Relaxed surfaces of Ba24SbN7F24 (Cm)

Miller indices refer to the conventional cell with roughly a = 15.4 Å, b = 16.4 Å, c = 10.7 Å, beta = 101.9°. A slab's termination, or an adsorbate's site, needn't be the most stable one. Unless it was free, the lattice is the bulk crystal's, which may come from another functional.

A (20-1) slab (48 Ba, 48 F, 14 N and 2 Sb atoms), relaxed in r2SCAN with the first 40 atoms held:
112
Lattice="14.5198 0 0 5.1558 13.5737 0 0 0 29.0335" pbc="T T F"
Ba 5.227 1.108 12.524
Ba 2.892 4.493 12.524
Ba 15.184 7.965 12.524
Ba 12.838 11.366 12.524
Ba 13.359 4.34 12.631
Ba 8.801 10.947 12.631
Ba 1.235 0.852 12.734
Ba 11.756 0.461 12.872
Ba 11.265 7.772 12.862
Ba 4.605 10.827 12.872
Ba 9.373 3.511 12.978
Ba 6.61 7.515 12.978
F 3.211 2.215 13.911
F 15.4 5.529 13.909
F 13.215 9.116 13.92
F 10.637 12.433 13.909
F 13.565 1.807 14.33
F 6.506 12.039 14.33
F 11.292 5.126 14.368
F 8.801 8.736 14.368
F 17.578 12.126 14.665
F 10.237 1.966 14.9
F 5.473 8.872 14.9
F 7.593 5.239 14.971
F 5.862 1.581 15.274
F 3.56 4.919 15.274
F 15.582 8.149 15.312
F 13.151 11.672 15.312
Ba 9.54 6.581 16.204
Ba 17.769 9.222 16.202
Ba 14.93 13.337 16.202
Ba 12.073 3.266 16.309
Ba 7.34 10.127 16.309
Ba 19.278 13.299 16.389
Ba 7.833 3.027 16.547
Ba 5.611 6.248 16.547
Ba 13.384 9.233 16.55
Ba 3.746 2.584 16.563
Ba 15.942 5.894 16.613
Ba 11.171 12.81 16.613
F 10.559 7.284 8.213
F 0.754 0.52 8.423
F 13.114 3.904 8.391
F 8.306 10.873 8.391
F 8.491 3.356 8.635
F 6.152 6.746 8.635
F 10.994 0.026 8.722
F 3.928 10.268 8.722
Ba 10.76 4.638 9.093
Ba 8.157 8.412 9.093
Ba 13.088 1.473 9.553
Ba 2.617 1.806 9.555
Ba 14.909 5.264 9.595
Ba 6.024 11.712 9.553
Ba 10.215 12.068 9.595
Ba 12.329 8.506 9.655
Ba 6.506 4.488 9.892
Ba 9.099 1.217 10.008
Ba 4.369 8.074 10.008
Ba 16.584 11.441 10.038
F 4.489 3.097 10.837
F 14.372 9.915 10.802
F 16.773 6.539 10.898
F 12.068 13.358 10.898
N 15.521 3.176 11.13
N 8.48 13.382 11.13
N 10.995 2.518 11.159
N 13.357 6.628 11.217
N 6.258 9.384 11.159
N 10.939 10.133 11.217
N 18.57 12.811 11.246
Sb 8.982 6.196 11.284
F 7.358 2.584 11.606
F 5.029 5.961 11.606
F 17.265 9.434 11.7
F 14.95 12.79 11.7
F 1.633 1.127 17.362
F 11.414 7.874 17.449
F 13.896 4.561 17.545
F 9.198 11.371 17.545
N 10.147 4.532 17.838
N 7.839 7.877 17.838
N 7.969 0.618 17.97
N 12.646 1.301 18.01
N 5.761 3.974 18.034
N 3.408 7.23 17.97
N 5.706 11.36 18.01
Sb 15.751 10.866 18.129
F 4.49 0.684 18.263
F 2.234 3.954 18.263
F 14.364 7.32 18.293
F 11.943 10.829 18.293
Ba 12.119 5.857 19.092
Ba 9.779 9.25 19.092
Ba 14.535 2.472 19.157
Ba 7.472 12.71 19.157
Ba 6.329 1.993 19.57
Ba 10.59 2.246 19.582
Ba 4.11 5.209 19.57
Ba 8.211 5.664 19.641
Ba 5.86 9.102 19.582
Ba 16.435 8.219 19.8
Ba 13.52 12.446 19.8
Ba 18.055 12.455 19.887
F 12.62 3.734 20.412
F 10.284 7.095 20.398
F 7.972 10.472 20.412
F 0.483 0.333 20.533
F 8.27 3.205 20.622
F 5.932 6.593 20.622
F 18.161 9.841 20.774
F 15.648 13.483 20.774

A (20-1) slab (48 Ba, 48 F, 14 N and 2 Sb atoms), relaxed in r2SCAN with the first 40 atoms held:
112
Lattice="14.5198 0 0 5.1558 13.5737 0 0 0 29.0961" pbc="T T F"
Ba 8.331 3.238 12.289
Ba 5.985 6.639 12.289
Ba 18.05 9.954 12.29
Ba 15.714 13.339 12.29
Ba 16.468 6.22 12.397
Ba 11.662 13.186 12.397
Ba 14.058 9.698 12.499
Ba 4.413 3.044 12.627
Ba 12.272 6.099 12.637
Ba 10.059 9.307 12.637
Ba 14.277 2.788 12.743
Ba 7.676 12.357 12.743
F 8.547 0.802 13.674
F 6.362 4.389 13.686
F 3.785 7.706 13.674
F 16.034 11.061 13.676
F 4.439 0.398 14.134
F 1.949 4.008 14.134
F 14.173 7.312 14.096
F 11.868 10.653 14.096
F 10.725 7.399 14.431
F 0.741 0.511 14.737
F 13.14 4.144 14.665
F 8.54 10.812 14.665
F 11.227 0.191 15.039
F 4.165 10.427 15.039
F 8.729 3.422 15.078
F 6.298 6.945 15.078
Ba 2.687 1.854 15.969
Ba 10.916 4.494 15.967
Ba 8.078 8.609 15.967
Ba 15.007 5.4 16.074
Ba 10.376 12.112 16.074
Ba 12.425 8.572 16.155
Ba 13.278 1.52 16.312
Ba 6.531 4.506 16.315
Ba 16.569 11.43 16.328
Ba 6.136 11.873 16.312
Ba 9.089 1.166 16.378
Ba 4.318 8.082 16.378
F 15.925 6.199 8.14
F 13.586 9.372 8.148
F 11.45 12.687 8.14
F 13.606 1.977 8.403
F 6.679 12.018 8.403
F 11.605 5.529 8.492
F 9.29 8.885 8.492
Ba 15.4 3.837 8.945
Ba 9.055 13.034 8.945
Ba 8.027 0.533 9.34
Ba 13.643 7.048 9.314
Ba 3.349 7.314 9.34
Ba 11.434 10.252 9.314
Ba 15.45 10.659 9.305
Ba 5.48 3.781 9.487
Ba 19.303 13.316 9.613
Ba 11.878 3.308 9.782
Ba 9.7 6.692 9.763
Ba 7.311 9.929 9.782
F 7.492 5.169 10.543
F 17.31 11.941 10.606
F 9.893 1.787 10.673
F 5.183 8.614 10.673
Sb 2.228 1.537 10.755
N 13.888 4.593 10.889
N 16.118 8.633 10.875
N 9.225 11.352 10.889
N 13.794 12.002 10.875
N 6.502 1.927 10.997
N 4.111 5.394 10.997
N 11.709 8.078 10.964
F 12.7 1.234 11.371
F 5.664 11.434 11.371
F 10.387 4.733 11.454
F 8.113 8.03 11.454
F 14.451 9.969 17.103
F 4.556 3.143 17.205
F 16.857 6.628 17.32
F 12.182 13.405 17.32
N 11.034 2.579 17.639
N 15.526 3.165 17.555
N 6.329 9.4 17.639
N 8.472 13.391 17.555
N 13.383 6.636 17.725
N 10.956 10.155 17.725
N 18.65 12.866 17.753
Sb 8.885 6.13 17.904
F 17.318 9.49 17.937
F 15.021 12.819 17.937
F 7.489 2.585 18.063
F 5.076 6.083 18.063
Ba 5.285 1.147 18.865
Ba 2.949 4.534 18.865
Ba 15.189 8.039 18.929
Ba 12.909 11.345 18.929
Ba 13.531 4.381 19.316
Ba 8.9 11.093 19.316
Ba 11.768 0.34 19.424
Ba 1.326 0.915 19.369
Ba 4.497 10.88 19.424
Ba 9.626 3.463 19.529
Ba 6.656 7.769 19.529
Ba 11.186 7.717 19.657
F 3.404 2.348 20.137
F 15.636 5.763 20.137
F 10.939 12.571 20.137
F 13.276 9.159 20.24
F 13.598 1.89 20.308
F 6.596 12.041 20.308
F 16.784 11.579 20.363
F 11.346 5.136 20.505
F 8.83 8.783 20.505

A (100) slab (48 Ba, 48 F, 14 N and 2 Sb atoms), relaxed in r2SCAN with the first 40 atoms held:
112
Lattice="10.7276 0 0 0 16.4903 0 0 0 30.1848" pbc="T T F"
N 6.887 6.191 12.522
N 6.887 10.3 12.522
N 7.237 2.111 12.57
N 7.237 14.38 12.57
Ba 9.639 6.189 12.963
Ba 9.639 10.301 12.963
Ba 9.746 2.066 13.05
Ba 9.746 14.425 13.05
F 3.786 8.245 13.772
F 3.988 4.05 14.027
F 3.988 12.44 14.027
F 3.731 0 14.121
Ba 6.422 0 14.086
Ba 6.398 8.245 14.306
Ba 6.622 4.077 14.353
Ba 6.622 12.413 14.353
F 9.19 4.137 14.646
F 9.005 8.245 14.606
F 9.19 12.354 14.646
F 9.033 0 14.747
F 0.311 6.16 15.437
F 0.311 10.33 15.437
F 0.422 1.988 15.507
F 0.422 14.502 15.507
Ba 2.904 5.812 15.623
Ba 2.904 10.678 15.623
Ba 3.016 1.949 15.851
Ba 3.016 14.542 15.851
F 5.684 2.03 16.14
F 5.719 6.053 16.119
F 5.719 10.438 16.119
F 5.684 14.46 16.14
Ba 10.241 8.245 16.983
Ba 10.438 0 17.126
Ba 10.443 4.044 17.066
Ba 10.443 12.446 17.066
N 2.685 0 17.626
N 2.441 4.094 17.559
N 2.441 12.396 17.559
Sb 2.767 8.245 17.701
Ba 4.447 2.624 8.055
Ba 4.447 13.866 8.055
F 1.719 2.202 8.193
F 1.719 14.289 8.193
F 1.748 6.281 8.329
F 1.748 10.209 8.329
Ba 4.37 6.298 8.397
Ba 4.37 10.192 8.397
F 6.906 2.253 8.754
F 6.906 14.238 8.754
F 6.853 6.189 8.892
F 6.853 10.302 8.892
Ba 1.052 0 9.517
Sb 4.228 0 9.814
Ba 1.29 4.182 9.786
Ba 1.29 12.308 9.786
N 3.989 4.213 9.999
Ba 1.363 8.245 9.964
N 4.081 8.245 10.037
N 3.989 12.277 9.999
Ba 7.413 0 10.439
Ba 7.194 8.245 10.533
Ba 7.214 4.085 10.591
Ba 7.214 12.405 10.591
F 9.882 0 11.283
F 9.778 4.174 11.262
F 9.746 8.245 11.272
F 9.778 12.317 11.262
F 1.332 2.085 11.386
F 1.332 14.405 11.386
F 1.374 6.164 11.618
F 1.374 10.326 11.618
Ba 3.89 2.379 11.982
Ba 4.164 6.241 11.98
Ba 4.164 10.25 11.98
Ba 3.89 14.111 11.982
Ba 5.45 0 18.118
Ba 5.861 8.245 18.114
Ba 5.35 4.234 18.198
Ba 5.35 12.257 18.198
F 8.147 0 18.496
F 8.087 4.113 18.513
F 8.087 12.377 18.513
F 10.473 2.025 18.824
F 10.375 6.11 18.755
F 8.339 8.245 18.754
F 10.375 10.38 18.755
F 10.473 14.465 18.824
Ba 2.344 2.003 19.57
Ba 2.344 14.487 19.57
Ba 2.057 5.918 19.793
Ba 2.057 10.573 19.793
N 5.464 2.054 20.103
N 5.637 6.082 20.14
N 5.637 10.409 20.14
N 5.464 14.437 20.103
Ba 8.124 2.058 20.22
Ba 8.124 14.432 20.22
Ba 8.198 6.127 20.423
Ba 8.198 10.363 20.423
F 2.629 0 21.257
F 2.409 8.245 21.318
F 2.682 3.972 21.358
F 2.682 12.518 21.358
Ba 4.98 8.245 21.527
Ba 5.138 0 21.734
F 7.755 0 21.74
Ba 5.203 4.068 21.785
F 7.643 8.245 21.821
Ba 5.203 12.423 21.785
F 7.822 4.02 21.871
F 7.822 12.47 21.871
